Relaxed crystal structures

NaH (Pm-3m), relaxed in r2SCAN+rVV10:
{"group": "Pm-3m", "cell": {"a": 2.907}, "sites": [["Na", "1a", 0, 0, 0], ["H", "1b", 0.5, 0.5, 0.5]]}

CsAu (Cmmm), relaxed in r2SCAN+rVV10:
{"group": "Cmmm", "cell": {"a": 7.839, "b": 8.826, "c": 4.189}, "sites": [["Cs", "4i", 0, 0.2188, 0], ["Au", "4h", 0.3089, 0, 0.5]]}

RbH (Pm-3m), relaxed in r2SCAN+rVV10:
{"group": "Pm-3m", "cell": {"a": 3.537}, "sites": [["Rb", "1a", 0, 0, 0], ["H", "1b", 0.5, 0.5, 0.5]]}
